Relaxed crystal structures

GaBrCl (C2/m), relaxed in rev-vdW-DF2:
{"group": "C2/m", "cell": {"a": 9.844, "b": 7.294, "c": 5.115, "beta": 103.17}, "sites": [["Ga", "4i", 0.0714, 0, 0.3332], ["Br", "4i", 0.314, 0, 0.4262], ["Cl", "4g", 0, 0.2269, 0]]}

Ga8SbBr8Cl7 (P2), relaxed in rev-vdW-DF2:
{"group": "P2", "cell": {"a": 9.763, "b": 7.3, "c": 10.339, "beta": 99.61}, "sites": [["Ga", "2e", 0.0868, 0.063, 0.1566], ["Ga", "2e", 0.0528, 0, 0.6683], ["Ga", "2e", 0.5683, 0.4696, 0.1603], ["Ga", "2e", 0.5653, 0.4839, 0.6591], ["Br", "2e", 0.3266, 0.0005, 0.2229], ["Br", "2e", 0.2993, -0.0279, 0.7174], ["Br", "2e", 0.8172, 0.4593, 0.1906], ["Br", "2e", 0.8047, 0.5095, 0.6964], ["Sb", "1a", 0, 0.3511, 0], ["Cl", "1a", 0, 0.8241, 0], ["Cl", "1b", 0, 0.228, 0.5], ["Cl", "1b", 0, 0.7725, 0.5], ["Cl", "1c", 0.5, 0.697, 0], ["Cl", "1c", 0.5, 0.2451, 0], ["Cl", "1d", 0.5, 0.7118, 0.5], ["Cl", "1d", 0.5, 0.2573, 0.5]]}

Ga8SbBr8Cl7 (P1), relaxed in rev-vdW-DF2:
{"group": "P1", "cell": {"a": 9.79, "b": 7.162, "c": 10.225, "alpha": 91.43, "beta": 95.57, "gamma": 88.16}, "sites": [["Ga", "1a", 0.0868, 0.063, 0.1566], ["Ga", "1a", 0.9134, 0.1406, 0.8598], ["Ga", "1a", 0.0467, 0.0693, 0.6698], ["Ga", "1a", 0.9615, -0.0269, 0.3436], ["Ga", "1a", 0.5614, 0.5333, 0.1432], ["Ga", "1a", 0.3898, 0.3992, 0.8006], ["Ga", "1a", 0.5794, 0.4659, 0.6699], ["Ga", "1a", 0.4504, 0.5208, 0.3483], ["Br", "1a", 0.3057, -0.09, 0.1677], ["Br", "1a", 0.6778, 0.0964, 0.7779], ["Br", "1a", 0.3073, 1.0977, 0.6942], ["Br", "1a", 0.7438, 0.8353, 0.3357], ["Br", "1a", 0.7738, 0.314, 0.1707], ["Br", "1a", 0.1804, 0.5657, 0.8306], ["Br", "1a", 0.7989, 0.5816, 0.7096], ["Br", "1a", 0.2243, 0.4235, 0.3493], ["Sb", "1a", 0.9984, 0.3937, 0.0427], ["Cl", "1a", -0.0513, 0.8708, -0.0096], ["Cl", "1a", -0.0492, 0.2456, 0.4908], ["Cl", "1a", 0.0716, 0.8059, 0.5313], ["Cl", "1a", 0.5877, 0.7223, -0.0141], ["Cl", "1a", 0.4364, 0.2898, 0.0129], ["Cl", "1a", 0.4739, 0.7267, 0.5229], ["Cl", "1a", 0.5738, 0.2835, 0.4729]]}

TlGa8Br8Cl7 (P1), relaxed in rev-vdW-DF2:
{"group": "P1", "cell": {"a": 8.495, "b": 8.185, "c": 12.182, "alpha": 85.28, "beta": 85.78, "gamma": 60.07}, "sites": [["Ga", "1a", -0.08, 0.06, 0.11], ["Ga", "1a", 0.0488, 0.1389, -0.0648], ["Ga", "1a", 0.3633, -0.1182, -0.1109], ["Ga", "1a", -0.4081, 0.2089, 0.1526], ["Ga", "1a", 0.5585, -0.3239, -0.3487], ["Ga", "1a", -0.5894, 0.4087, 0.4034], ["Ga", "1a", 0.8626, -0.5886, -0.3149], ["Ga", "1a", -0.9071, 0.5636, 0.4659], ["Br", "1a", 0.0794, 0.0262, 0.2705], ["Br", "1a", -0.1327, 0.1265, -0.2216], ["Br", "1a", 0.6144, -0.3056, 0.0035], ["Br", "1a", -0.595, 0.2705, 0.0003], ["Br", "1a", 0.4044, -0.2233, -0.5136], ["Br", "1a", -0.3372, 0.2284, 0.5107], ["Br", "1a", 0.0455, -0.5725, -0.1709], ["Br", "1a", -0.1481, 0.6938, 0.3415], ["Tl", "1a", 0.0105, 0.4353, 0.142], ["Cl", "1a", 0.0461, 0.7708, 0.0371], ["Cl", "1a", 0.515, -0.0509, -0.2741], ["Cl", "1a", 0.3674, -0.3647, -0.2171], ["Cl", "1a", 0.4943, 0.5101, 0.2369], ["Cl", "1a", 0.4286, 0.1486, 0.2979], ["Cl", "1a", -0.0191, 0.7395, 0.6083], ["Cl", "1a", 0.0782, 0.2827, 0.5442]]}

Ga8SbBr8Cl7 (P1), relaxed in rev-vdW-DF2:
{"group": "P1", "cell": {"a": 7.497, "b": 8.847, "c": 11.697, "alpha": 103.9, "beta": 101.53, "gamma": 80.2}, "sites": [["Ga", "1a", 0.2195, -0.07, 0.025], ["Ga", "1a", -0.232, 0.0534, -0.032], ["Ga", "1a", 0.285, -0.1338, 0.2264], ["Ga", "1a", 0.6662, -0.3408, 0.3371], ["Ga", "1a", 0.8399, -0.3405, 0.5363], ["Ga", "1a", 0.0501, -0.7967, 0.4462], ["Ga", "1a", -0.7555, 0.2001, -0.359], ["Ga", "1a", -0.3807, -0.084, -0.2311], ["Br", "1a", 0.3907, -0.2535, -0.1069], ["Br", "1a", -0.4234, 0.127, 0.1162], ["Br", "1a", 0.0245, -0.081, 0.3465], ["Br", "1a", 0.7807, -0.4138, 0.1579], ["Br", "1a", 0.6795, -0.3824, 0.6875], ["Br", "1a", 0.1745, -0.7351, 0.2888], ["Br", "1a", -0.9666, 0.2885, -0.2066], ["Br", "1a", -0.1537, -0.0571, -0.3679], ["Sb", "1a", 0.0549, 0.2263, 0.0207], ["Cl", "1a", -0.0614, -0.2002, -0.0133], ["Cl", "1a", 0.5421, -0.061, 0.3656], ["Cl", "1a", 0.3643, -0.3982, 0.2687], ["Cl", "1a", 0.1293, -0.442, 0.5719], ["Cl", "1a", 0.7589, -0.6961, 0.4389], ["Cl", "1a", -0.4989, 0.2905, -0.267], ["Cl", "1a", -0.6648, -0.0708, -0.3618]]}

TlGa7Br8Cl8 (P1), relaxed in rev-vdW-DF2:
{"group": "P1", "cell": {"a": 8.672, "b": 7.994, "c": 11.815, "alpha": 89.77, "beta": 89.06, "gamma": 62.31}, "sites": [["Tl", "1a", -0.1289, 0.1955, 0.1538], ["Ga", "1a", -0.4675, 0.3021, 0.1606], ["Ga", "1a", 0.094, -0.0877, -0.1131], ["Ga", "1a", 0.4115, -0.2524, -0.1147], ["Ga", "1a", 0.623, -0.2082, -0.3533], ["Ga", "1a", 0.9309, -0.2866, -0.3671], ["Ga", "1a", -0.9216, 0.3976, 0.3831], ["Ga", "1a", -0.6187, 0.1678, 0.4195], ["Br", "1a", 0.1749, -0.0393, 0.2297], ["Br", "1a", -0.6074, 0.3444, -0.009], ["Br", "1a", -0.02, -0.0137, -0.3114], ["Br", "1a", 0.5963, -0.3233, 0.0385], ["Br", "1a", 0.4129, -0.1508, -0.5049], ["Br", "1a", 0.1475, -0.5503, -0.2809], ["Br", "1a", -0.0138, 0.4987, 0.1955], ["Br", "1a", -0.4159, 0.1821, 0.5434], ["Cl", "1a", 0.0097, 0.2166, -0.0626], ["Cl", "1a", -0.089, -0.1604, -0.0229], ["Cl", "1a", 0.4633, -0.0062, -0.2088], ["Cl", "1a", 0.5769, -0.4554, -0.2632], ["Cl", "1a", 0.0254, 0.7072, 0.4476], ["Cl", "1a", -0.1327, 0.3713, 0.4741], ["Cl", "1a", -0.5766, 0.5029, 0.2992], ["Cl", "1a", -0.4457, 0.03, 0.2509]]}

Ga8AsBr8Cl7 (C2), relaxed in rev-vdW-DF2:
{"group": "C2", "cell": {"a": 12.941, "b": 7.252, "c": 15.215, "beta": 93.04}, "sites": [["Ga", "4c", 0.1142, 0.052, -0.0344], ["Ga", "4c", 0.1243, -0.0192, -0.1929], ["Ga", "4c", 0.3534, -0.063, -0.2922], ["Ga", "4c", 0.3861, -0.0567, -0.4498], ["Br", "4c", 0.2646, -0.0079, 0.0533], ["Br", "4c", -0.0168, -0.0521, -0.2965], ["Br", "4c", 0.4921, -0.0809, -0.1784], ["Br", "4c", 0.2402, -0.0459, -0.5459], ["Cl", "4c", 0.2521, 0.1859, -0.2549], ["Cl", "4c", 0.2319, -0.2703, -0.2504], ["As", "2a", 0, 0.3191, 0], ["Cl", "2a", 0, 0.8013, 0], ["Cl", "2b", 0, 0.6702, 0.5], ["Cl", "2b", 0, 0.2171, 0.5]]}

Ga6SbBr6Cl5 (C2), relaxed in rev-vdW-DF2:
{"group": "C2", "cell": {"a": 13.149, "b": 7.401, "c": 11.657, "beta": 102.77}, "sites": [["Ga", "4c", 0.0536, 0, 0.6007], ["Ga", "4c", 0.1289, 0.6227, 0.0454], ["Ga", "4c", 0.1907, 0.5466, 0.2576], ["Sb", "2a", 0, 0.9106, 0], ["Br", "4c", 0.0521, 0.9986, 0.252], ["Br", "4c", 0.0762, 0.5223, 0.3865], ["Br", "4c", 0.2429, 0.5503, 0.9216], ["Cl", "2a", 0, 0.382, 0], ["Cl", "4c", 0.1639, 0.2447, 0.6463], ["Cl", "4c", 0.1849, 0.7977, 0.6599]]}

AuGa8Br8Cl7 (P1), relaxed in rev-vdW-DF2:
{"group": "P1", "cell": {"a": 7.022, "b": 7.218, "c": 15.529, "alpha": 89.43, "beta": 87.93, "gamma": 61.49}, "sites": [["Ga", "1a", 0.2255, -0.098, 0.04], ["Ga", "1a", -0.2178, 0.2023, -0.0501], ["Ga", "1a", 0.2738, -0.1398, 0.1956], ["Ga", "1a", -0.2429, 0.1707, -0.2057], ["Ga", "1a", 0.757, -0.3557, 0.2896], ["Ga", "1a", -0.7184, 0.3412, -0.3018], ["Ga", "1a", 0.7309, -0.3484, 0.447], ["Ga", "1a", -0.8, 0.3826, -0.4547], ["Br", "1a", 0.5249, -0.274, -0.0585], ["Br", "1a", -0.5557, 0.2974, 0.0336], ["Br", "1a", 0.0158, -0.0096, 0.3091], ["Br", "1a", 0.0697, -0.0053, -0.2946], ["Br", "1a", 0.0592, -0.5179, 0.1962], ["Br", "1a", 0.0205, 0.5067, -0.1888], ["Br", "1a", 0.4083, -0.1856, 0.5281], ["Br", "1a", -0.5513, 0.2846, -0.5703], ["Au", "1a", 0.0826, 0.268, -0.013], ["Cl", "1a", -0.0452, 0.8283, -0.0029], ["Cl", "1a", 0.5328, -0.0259, 0.2303], ["Cl", "1a", 0.5321, -0.4857, 0.2358], ["Cl", "1a", -0.4723, 0.4784, -0.2802], ["Cl", "1a", -0.4603, 0.0168, -0.2514], ["Cl", "1a", -0.0428, 0.748, 0.5188], ["Cl", "1a", -0.0767, 0.3085, 0.5057]]}

AuGa6Br6Cl5 (P1), relaxed in rev-vdW-DF2:
{"group": "P1", "cell": {"a": 6.953, "b": 7.284, "c": 11.915, "alpha": 88.43, "beta": 100.72, "gamma": 61.83}, "sites": [["Ga", "1a", 0.252, -0.111, 0.053], ["Ga", "1a", -0.2542, 0.2333, -0.0602], ["Ga", "1a", 0.349, -0.1762, 0.2632], ["Ga", "1a", -0.386, 0.2507, -0.268], ["Ga", "1a", 0.8868, -0.4601, 0.3959], ["Ga", "1a", -0.9261, 0.4482, -0.3999], ["Br", "1a", 0.492, -0.2599, -0.0742], ["Br", "1a", -0.5201, 0.2788, 0.0623], ["Br", "1a", 0.0841, -0.0306, 0.3741], ["Br", "1a", -0.1335, 0.0954, -0.3864], ["Br", "1a", 0.0631, -0.5269, 0.2413], ["Br", "1a", -0.1163, 0.5736, -0.2511], ["Au", "1a", 0.0833, 0.2723, -0.0082], ["Cl", "1a", -0.0519, 0.8388, -0.0131], ["Cl", "1a", 0.6256, -0.0946, 0.3527], ["Cl", "1a", 0.5889, -0.5321, 0.3461], ["Cl", "1a", -0.6647, 0.5777, -0.3716], ["Cl", "1a", -0.6367, 0.1121, -0.3275]]}

AuGa6Br6Cl5 (P1), relaxed in r2SCAN+rVV10:
{"group": "P1", "cell": {"a": 8.39, "b": 7.806, "c": 9.752, "alpha": 90.55, "beta": 70.53, "gamma": 62.85}, "sites": [["Ga", "1a", -0.155, 0.0975, 0.155], ["Ga", "1a", 0.1928, -0.0346, -0.1263], ["Ga", "1a", 0.5267, -0.2767, -0.1901], ["Ga", "1a", -0.4935, 0.2389, 0.1944], ["Ga", "1a", 0.8873, -0.5405, -0.5032], ["Ga", "1a", -0.8384, 0.2103, 0.5345], ["Br", "1a", -0.0831, 0.0217, 0.3671], ["Br", "1a", 0.0839, -0.0296, -0.3357], ["Br", "1a", 0.6589, -0.4207, -0.0199], ["Br", "1a", -0.5807, 0.2343, -0.0126], ["Br", "1a", 0.8493, -0.4355, -0.7219], ["Br", "1a", -0.7097, 0.2822, 0.6882], ["Au", "1a", 0.0471, 0.2501, 0.0617], ["Cl", "1a", 0.0252, 0.7912, -0.0106], ["Cl", "1a", 0.771, -0.233, -0.359], ["Cl", "1a", 0.6018, -0.5383, -0.3662], ["Cl", "1a", -0.7085, 0.5118, 0.3536], ["Cl", "1a", -0.5925, 0.0138, 0.3181]]}

AgGa6Br6Cl5 (P1), relaxed in r2SCAN+rVV10:
{"group": "P1", "cell": {"a": 6.982, "b": 7.183, "c": 11.841, "alpha": 89.56, "beta": 101.39, "gamma": 60.07}, "sites": [["Ga", "1a", 0.245, -0.0975, 0.05], ["Ga", "1a", -0.2102, 0.1517, -0.0655], ["Ga", "1a", 0.3956, -0.1907, 0.2574], ["Ga", "1a", -0.374, 0.1929, -0.2709], ["Ga", "1a", 0.9437, -0.5032, 0.3863], ["Ga", "1a", -0.9194, 0.4294, -0.4034], ["Br", "1a", 0.516, -0.2783, -0.0609], ["Br", "1a", -0.5008, 0.2432, 0.0406], ["Br", "1a", 0.2049, -0.1068, 0.405], ["Br", "1a", -0.1825, 0.084, -0.4184], ["Br", "1a", 0.1749, -0.6152, 0.2553], ["Br", "1a", -0.1431, 0.5519, -0.2645], ["Ag", "1a", 0.0702, 0.2884, -0.0443], ["Cl", "1a", -0.0023, 0.7694, -0.0032], ["Cl", "1a", 0.7007, -0.135, 0.3222], ["Cl", "1a", 0.6591, -0.5704, 0.3112], ["Cl", "1a", -0.6693, 0.5507, -0.3408], ["Cl", "1a", -0.6477, 0.0825, -0.3216]]}

AgGa6Br6Cl5 (P1), relaxed in rev-vdW-DF2:
{"group": "P1", "cell": {"a": 7.028, "b": 7.318, "c": 11.912, "alpha": 89.17, "beta": 101.24, "gamma": 60}, "sites": [["Ga", "1a", 0.245, -0.0975, 0.05], ["Ga", "1a", -0.2181, 0.1486, -0.0681], ["Ga", "1a", 0.3949, -0.188, 0.2587], ["Ga", "1a", -0.3839, 0.1845, -0.2739], ["Ga", "1a", 0.9451, -0.5167, 0.3842], ["Ga", "1a", -0.9338, 0.4219, -0.4038], ["Br", "1a", 0.5199, -0.2891, -0.0574], ["Br", "1a", -0.5171, 0.2447, 0.0353], ["Br", "1a", 0.222, -0.1218, 0.4135], ["Br", "1a", -0.2062, 0.0857, -0.4275], ["Br", "1a", 0.1889, -0.6353, 0.259], ["Br", "1a", -0.1628, 0.5505, -0.2658], ["Ag", "1a", 0.0653, 0.2782, -0.0539], ["Cl", "1a", -0.0071, 0.7725, 0.0019], ["Cl", "1a", 0.7146, -0.1493, 0.3188], ["Cl", "1a", 0.6567, -0.5736, 0.3036], ["Cl", "1a", -0.6857, 0.5443, -0.3387], ["Cl", "1a", -0.6641, 0.078, -0.3172]]}

AgGa6Br6Cl5 (P1), relaxed in rev-vdW-DF2:
{"group": "P1", "cell": {"a": 7.113, "b": 7.192, "c": 12.526, "alpha": 84.42, "beta": 104.4, "gamma": 61.23}, "sites": [["Ga", "1a", 0.245, -0.0975, 0.05], ["Ga", "1a", -0.0243, 0.5127, -0.0846], ["Ga", "1a", 0.3262, -0.2284, 0.2519], ["Ga", "1a", -0.4453, 0.0347, -0.3161], ["Ga", "1a", 0.9145, -0.3139, 0.3667], ["Ga", "1a", -0.9381, 0.5965, -0.425], ["Br", "1a", 0.355, -0.3331, -0.0752], ["Br", "1a", -0.5637, 0.1096, 0.0294], ["Br", "1a", -0.0322, -0.0085, 0.2945], ["Br", "1a", -0.107, -0.0304, -0.39], ["Br", "1a", -0.0926, -0.4804, 0.2141], ["Br", "1a", -0.0405, 0.4159, -0.2972], ["Ag", "1a", -0.4172, -0.116, -0.1238], ["Cl", "1a", -0.1191, 1.1721, -0.0493], ["Cl", "1a", 0.5189, -0.0594, 0.3326], ["Cl", "1a", 0.4993, -0.5503, 0.3685], ["Cl", "1a", -0.5628, 0.4535, -0.334], ["Cl", "1a", -0.7301, 0.1297, -0.4784]]}
